Relaxed structures from a DFT study of an O vacancy near the interface of amorphous HfO2 on amorphous InGaZn4O7

They can include metastable forms and reference structures, such as a clean host or a free molecule. Learned potentials proposed many of the starting structures, and made any amorphous part.

A periodic cell (Ga22Hf80In22O313Zn88, charge +1, net moment 1 μB), relaxed in HSE06:
525
Lattice="11 11 0 -11 11 0 0 0 26.5684" pbc="T T T"
O 4.377 8.652 0.027
O -6.623 8.617 0.083
O 2.937 6.492 0.62
O -0.049 7.115 0.566
O 2.942 17.476 0.615
O -0.06 18.153 0.556
In 1.47 2.534 0.827
In 1.357 13.633 0.794
O -4.27 8.961 0.932
O 6.696 9.047 0.895
O -1.34 9.494 0.936
O -1.32 20.518 0.901
O 1.806 9.986 1.016
Zn 0.013 10.866 0.978
Zn -3.673 7.113 1.124
Zn -3.677 18.136 1.107
Zn 0.125 21.812 1.052
O -4.846 5.562 1.335
O -4.874 16.595 1.318
O 1.29 4.492 1.433
Zn -8.15 8.377 1.397
Zn 2.839 8.404 1.357
O -9.139 9.988 1.372
Zn -5.134 12.805 1.431
Zn 5.949 12.764 1.396
O 1.264 15.558 1.434
O -5.845 10.981 1.51
Zn 3.265 11.231 1.507
In -3.076 10.503 1.609
In 7.986 10.501 1.63
O -0.15 1.598 2.019
Zn 4.382 6.075 1.972
O -0.199 12.614 1.99
Zn 4.403 17.051 1.959
Zn -7.697 11.076 2.128
Zn -0.854 7.916 2.2
O 5.046 11.099 2.243
Zn -0.85 18.926 2.196
O -3.237 12.432 2.316
O 2.563 12.857 2.341
O 7.802 12.389 2.446
Zn 5.544 9.116 2.535
Zn -5.508 9.154 2.522
O -8.385 12.881 2.452
O 5.442 14.2 2.598
O -5.619 14.259 2.583
O -2.107 4.118 2.695
Zn -4.087 4.391 2.712
O -2.14 15.133 2.674
Zn -4.116 15.411 2.699
Ga -1.699 2.361 2.804
O -2.586 7.233 2.801
O 4.133 7.897 2.843
Ga -1.756 13.371 2.773
O -2.59 18.243 2.765
O -6.821 7.816 2.859
Zn 1.456 5.195 3.177
Zn 1.464 16.201 3.191
O 3.437 5.46 3.594
O -3.983 9.943 3.591
O 7.074 9.889 3.571
In 3.705 14.194 3.617
O 3.446 16.409 3.578
Zn 0.989 1.864 3.71
O 0.116 6.53 3.671
Zn 0.958 12.831 3.665
In -7.275 14.231 3.724
O 0.096 17.51 3.661
O -0.752 9.188 3.925
O -0.729 20.172 3.925
O -7.039 10.588 3.99
In -1.965 5.7 4.138
Zn 5.848 11.4 4.107
In -1.975 16.71 4.115
O 1.726 3.559 4.409
Zn -2.808 8.669 4.442
Zn -5.246 11.222 4.411
O 1.712 14.511 4.357
O -1.011 1.886 4.523
Zn 8.247 8.707 4.509
O -1.07 12.885 4.493
O -3.914 4.862 4.637
Ga 3.559 7.05 4.634
O 2.182 8.421 4.573
O -3.922 15.884 4.625
Ga 3.592 18.024 4.608
O 2.18 19.357 4.586
Zn 10.167 10.949 4.732
Zn -0.899 10.955 4.734
Ga 0.394 7.983 4.782
Ga 0.403 18.944 4.781
O 4.937 13.029 4.96
O -6.003 13.088 5.037
O -9.721 11.315 5.089
O 1.262 11.333 5.067
Ga -8.267 10.032 5.169
Ga 2.764 10.079 5.214
Zn 6.292 14.347 5.457
Zn -4.648 14.372 5.495
O 5.055 7.416 5.632
O -2.726 7.188 5.675
O -5.962 7.382 5.687
O -2.721 18.181 5.676
O -0.962 15.955 5.842
Zn 1.044 4.7 5.894
O -0.954 4.963 5.861
Zn 1.045 15.666 5.859
Zn -1.446 3.068 6.106
Zn -4.49 6.137 6.08
O -2.125 10.413 6.122
O 8.881 10.393 6.077
Zn -1.449 14.064 6.093
Zn -4.495 17.156 6.072
O 2.398 6.121 6.227
O 5.992 10.859 6.209
O 2.376 17.078 6.193
O -5.018 10.841 6.395
Ga 1.189 1.352 6.648
O 0.083 7.943 6.584
Ga 1.176 12.354 6.636
O 0.085 18.93 6.584
Zn 5.377 9.007 6.691
Zn 4.65 12.259 6.711
O -3.245 13.419 6.74
O 7.739 13.411 6.687
Zn -5.693 8.948 6.821
Zn -6.331 12.317 6.774
O 0.479 3.005 6.913
O -7.728 9.5 6.888
O 3.283 9.46 6.929
Ga 7.642 11.498 6.875
O 0.473 14.006 6.903
O -5.643 15.538 6.895
O 5.331 15.485 6.866
Ga -3.344 11.502 6.951
In -1.549 6.572 7.326
In -1.535 17.553 7.317
Zn -0.826 20.572 7.345
Zn -0.83 9.574 7.378
O -8.148 12.122 7.401
O 2.839 12.104 7.389
Zn 3.697 5.314 7.491
Zn 3.695 16.316 7.453
Zn 2.001 18.678 7.541
Zn 1.983 7.69 7.562
O 0.09 0.307 7.693
O 0.092 11.316 7.702
O -3.393 5.528 7.969
O -3.359 16.523 7.998
O 6.321 8.356 8.316
O -4.733 8.33 8.417
O 5.215 13.018 8.449
In -4.419 14.665 8.425
In 6.558 14.665 8.401
Ga -8.326 10.461 8.49
Ga 2.653 10.469 8.495
O -5.759 13.032 8.508
Zn 0.641 3.893 8.713
O -0.321 5.58 8.717
O 7.642 11.252 8.689
Zn 0.641 14.896 8.705
O -0.318 16.583 8.733
O -1.642 19.398 8.718
O 3.471 6.903 8.844
O -1.633 8.397 8.752
O -3.323 11.255 8.758
O 3.477 17.883 8.76
O 2.611 4.164 8.89
O 1.429 9.118 8.851
O 2.6 15.156 8.907
O 1.449 20.107 8.852
Zn -7.679 13.369 9.209
Zn 3.322 13.365 9.194
Ga 0.25 0.927 9.431
Zn 4.631 8.363 9.424
Ga 0.247 11.935 9.438
In -4.261 6.492 9.594
O -6.81 10.246 9.632
O 4.187 10.26 9.609
Zn -5.255 11.532 9.62
Zn 5.734 11.553 9.584
In -4.244 17.46 9.61
Zn -6.438 8.307 9.665
O -0.309 2.596 9.805
In -3.31 9.352 9.833
In 7.67 9.358 9.772
O -8.952 11.798 9.818
O 2.048 11.797 9.83
O -0.307 13.607 9.811
O -5.643 15.913 10.028
O 5.354 15.934 10.041
In -0.129 19.944 10.234
In -0.09 8.955 10.298
O 10.086 10.891 10.348
In 3.31 5.524 10.448
O -0.885 10.908 10.397
Zn -2.726 12.36 10.441
Zn 8.259 12.352 10.405
O -3.619 14.134 10.406
O 7.35 14.119 10.373
In 3.304 16.551 10.418
Ga -0.713 5.935 10.451
Ga -0.717 16.925 10.466
O -2.56 6.117 10.848
O 6.068 8 10.822
O -4.772 8.042 10.923
O -2.56 17.114 10.886
O 0.536 7.137 11.045
O -6.924 13.115 11.04
O 4.063 13.123 11.039
O -4.075 11.018 11.111
O 6.899 11.002 11.062
O 0.479 18.171 11.069
Zn -5.42 14.365 11.36
Zn 5.559 14.377 11.36
O -2.014 8.888 11.5
In -7.656 11.025 11.546
In 3.345 11 11.538
O -2.087 19.887 11.459
Zn -2.568 4.265 11.59
O -7.263 7.329 11.574
Zn -2.548 15.264 11.641
O -0.568 4.563 11.693
O -0.528 15.569 11.717
Zn -0.23 2.634 11.766
Zn -0.227 13.628 11.77
O 1.608 9.835 11.94
O 3.718 6.939 12.047
O -9.411 9.919 11.966
O 2.32 4.626 12.077
Zn 2.054 7.976 12.146
O 2.425 15.719 12.149
Zn 2.021 19.052 12.095
Zn 9.445 10.627 12.225
Zn -1.555 10.636 12.271
O -1.902 12.616 12.32
O 9.082 12.602 12.274
Zn -8.243 13.697 12.411
Zn 2.755 13.707 12.403
Zn -2.727 7.396 12.498
Ga 5.184 7.959 12.542
Zn -2.67 18.4 12.536
Ga -5.829 8.024 12.576
O 4.734 9.743 12.574
O -6.244 9.827 12.626
Zn 6.39 10.791 12.924
O 1.025 1.879 12.986
Zn 0.574 5.45 13.048
Zn -4.572 10.827 12.97
O 1.039 12.86 12.976
Zn 0.596 16.48 13.078
O -5.835 15.033 13.17
O 5.147 14.998 13.196
O -4.478 7.031 13.405
O 6.563 7.05 13.399
O -2.821 4.095 13.518
O 3.757 11.939 13.454
O -7.28 12.005 13.465
Zn 3.497 5.125 13.63
O -2.788 15.121 13.569
Zn -9.948 10.902 13.707
Zn 1.066 10.864 13.698
O 1.47 18.159 13.716
O -1.473 6.668 13.848
O 1.392 7.127 13.753
O -4.429 12.649 13.818
O 6.55 12.607 13.797
Ga 8.273 13.27 13.845
Zn 3.486 15.973 13.814
Zn -4.501 5.098 13.941
O -0.785 9.984 13.921
Ga -2.698 13.292 13.894
O -1.414 17.68 13.871
O -0.79 20.982 13.868
Zn -4.485 16.11 13.96
Zn -0.271 8.106 14.323
O -3.799 9.599 14.302
O 7.179 9.605 14.289
Zn -0.214 19.139 14.303
O 2.97 3.247 14.415
O 2.936 14.144 14.429
O -0.062 4.275 14.614
O -6.49 8.159 14.633
Zn -6.921 10.306 14.59
Zn 4.097 10.256 14.598
O -0.045 15.295 14.641
O 4.537 8.207 14.719
Hf 4.819 13.211 14.703
Hf -6.177 13.272 14.683
O 2.207 9.733 14.884
O -8.791 9.757 14.914
Hf 1.155 2.719 14.99
Hf 1.098 13.668 15.012
O 9.298 12.521 15.172
O -1.646 12.574 15.219
Hf -1.737 5.248 15.29
Hf -1.704 16.279 15.34
Hf 2.584 7.725 15.385
Hf -2.225 10.302 15.432
Hf 8.76 10.335 15.378
Hf 2.595 18.725 15.397
O 3.113 5.775 15.453
Hf -4.463 7.85 15.505
Hf 6.524 7.866 15.514
O 3.058 16.752 15.527
O -3.744 5.888 15.585
O 0.972 11.828 15.609
O -10.02 11.886 15.614
O -3.722 16.918 15.602
O -6.217 11.711 16.009
O 4.787 11.674 16.034
O 0.65 7.955 16.134
O -2.515 8.334 16.125
O -5.881 14.795 16.055
O 5.06 14.764 16.065
O 0.654 18.925 16.117
O -2.515 19.358 16.116
O -2.825 3.751 16.202
O -2.79 14.794 16.251
O 7.559 11.448 16.581
O -3.435 11.476 16.564
O -0.718 20.995 16.609
O -0.747 9.977 16.725
O 1.846 3.329 16.821
O 1.817 14.276 16.826
Hf 1.319 10.236 16.87
Hf -9.668 10.279 16.861
O -5.587 6.584 17.006
O 5.39 6.558 17.018
O -5.139 9.119 16.965
O 5.895 9.094 17.028
Hf 3.391 4.657 17.138
O -1.206 5.994 17.056
O -1.174 17.031 17.132
O -8.078 8.739 17.176
O 2.925 8.748 17.156
Hf -2.248 13.095 17.238
Hf 8.744 13.079 17.209
Hf 3.363 15.607 17.201
Hf -4.397 4.72 17.358
Hf -4.4 15.73 17.371
Hf -0.882 19.04 17.447
Hf -0.85 7.96 17.502
Hf -5.15 11.079 17.654
Hf 5.859 11.06 17.685
O -0.752 3.488 18.047
O -9.04 11.69 18.087
O 1.925 11.653 18.109
O -0.736 14.508 18.079
Hf -6.495 7.928 18.172
Hf 4.483 7.928 18.168
O -0.854 1.014 18.3
O -0.857 12.032 18.335
O -3.754 13.87 18.331
O 7.264 13.856 18.329
O 2.977 6.236 18.363
O 3.015 17.225 18.402
Hf 0.912 2.287 18.505
Hf 0.906 13.266 18.542
O -6.113 15.27 18.509
O 4.911 15.272 18.52
O 0.385 20.347 18.621
O -3.3 5.81 18.726
O 0.472 9.245 18.656
O -3.304 16.849 18.766
O -2.2 8.642 18.942
O -2.212 19.652 18.933
O -6.261 9.882 18.956
O 4.701 9.883 18.974
O -3.53 11.276 19.026
O 7.48 11.262 19.047
O 2.304 3.795 19.222
Hf -1.424 5.09 19.164
O 0.176 6.646 19.194
O -5.913 12.489 19.208
O 5.104 12.484 19.223
O 2.344 14.79 19.195
Hf -1.413 16.107 19.192
O 0.301 17.801 19.341
Hf -1.684 10.601 19.594
Hf 9.348 10.607 19.584
O -5.364 7.427 19.845
O 5.609 7.4 19.826
Hf 1.801 5.662 20.08
Hf -6.83 14.219 20.083
Hf 4.211 14.223 20.104
Hf 1.848 16.649 20.12
Hf -3.34 18.617 20.238
Hf -3.326 7.663 20.293
Hf -3.809 12.993 20.31
Hf 7.22 12.992 20.315
O -2.345 3.606 20.409
O -2.351 14.636 20.381
Hf 1.07 19.753 20.378
O 0.634 1.954 20.503
Hf 1.11 8.872 20.458
O 0.632 12.986 20.548
O -8.589 10.276 20.629
Hf -6.632 10.963 20.559
Hf 4.38 10.977 20.582
O 2.684 7.548 20.704
O 2.417 10.359 20.716
O -0.057 15.647 20.747
O 2.712 18.522 20.745
O -0.067 4.631 20.754
O -2.039 6.357 20.943
O -2.043 12.13 20.858
O 8.98 12.115 20.871
O -2.011 17.379 20.945
O -0.128 21.306 21.046
O -0.158 10.363 21.054
O -5.121 14.404 21.108
O 5.916 14.416 21.124
O 3.527 4.948 21.221
O -7.666 12.649 21.183
O 3.377 12.684 21.211
O -2.658 9.516 21.295
O 8.351 9.512 21.301
O 3.522 15.887 21.265
O -4.838 11.525 21.438
O 6.174 11.518 21.446
Hf -0.952 2.723 21.559
Hf -1.003 13.733 21.566
Hf 4.698 7.347 21.671
Hf -6.292 7.387 21.696
O -6.235 9.438 21.877
O 4.77 9.407 21.861
Hf -9.413 11.709 21.866
O -0.046 7.928 22.024
Hf 1.622 11.806 21.959
O 6.74 7.921 22.119
O -0.018 18.931 22.059
O -4.257 7.957 22.167
O 1.373 5.871 22.334
O 1.394 16.841 22.364
Hf -0.808 5.864 22.467
Hf -0.786 16.89 22.481
Hf 6.687 9.982 22.614
O -5.27 5.886 22.66
O 5.754 5.864 22.655
Hf -4.339 10.018 22.675
O -3.153 13.544 22.687
O 7.795 13.495 22.738
O 1.644 3.13 22.892
Hf -1.03 9.868 22.906
O 1.703 13.997 22.908
Hf -1.065 20.856 22.877
O -0.186 1.105 22.955
O -0.164 12.12 23.014
Hf -4.509 15.031 22.979
Hf 6.519 15.073 22.995
Hf 2.857 4.563 23.128
O -9.484 9.707 23.057
O 1.389 9.708 23.07
O -0.743 3.909 23.212
O -0.688 14.922 23.216
Hf 2.857 15.506 23.163
O 3.583 7.328 23.365
O -7.389 7.404 23.397
Hf 1.542 7.662 23.428
Hf 1.578 18.666 23.44
O -2.735 5.482 23.464
O -2.707 16.462 23.471
O 8.281 10.837 23.62
O -2.684 10.889 23.563
O -6.429 14.45 23.61
O 4.606 14.467 23.655
O -2.113 8.273 23.804
O -8.632 11.934 23.804
O -2.12 19.223 23.754
O 2.557 11.764 23.863
Hf -3.872 7.092 24.116
Hf -3.866 18.048 24.067
O -5.274 11.63 24.257
O 5.7 11.591 24.29
O 6.129 8.907 24.432
Hf 0.48 2.432 24.502
O -0.029 6.733 24.49
O -4.878 8.923 24.489
Hf 0.429 13.486 24.525
O -0.027 17.717 24.497
Hf -3.279 12.484 24.649
Hf 7.724 12.508 24.63
O 2.45 5.66 24.816
O 2.465 16.68 24.796
O -0.277 20.726 24.817
Zn -1.894 4.13 24.912
O -0.263 9.759 24.902
Hf -6.956 12.857 24.863
Hf 4.067 12.885 24.904
Zn -1.918 15.146 24.905
O -3.881 14.561 24.974
O 7.15 14.57 24.998
O -1.499 2.07 25.146
Hf -9.181 10.401 25.053
Hf 1.788 10.382 25.149
O 5.61 6.133 25.246
O 2.13 8.373 25.248
O -1.517 13.138 25.167
O -5.38 6.131 25.264
O 2.087 19.367 25.291
Hf -7.081 7.148 25.449
Hf 3.895 7.122 25.438
O 2.353 2.928 25.53
O 2.349 13.95 25.489
Hf -1.148 19.108 25.644
O -0.045 4.108 25.726
Hf -1.151 8.104 25.678
O -7.339 11.017 25.771
O -0.041 15.14 25.762
O -2.811 7.019 25.933
Hf 5.62 10.123 25.933
O -2.843 18.069 25.917
O 0.787 11.975 26.041
O 0.809 0.904 26.059
Hf -5.438 10.18 26.057
O 3.743 11.135 26.06
O -3.716 11.374 26.322
Zn -5.133 15.408 26.276
Zn 5.894 15.415 26.293
Hf 1.07 5.65 26.362
O -5.96 13.625 26.399
O 5.045 13.651 26.448
Hf 1.085 16.717 26.35
O 7.118 11.497 26.462
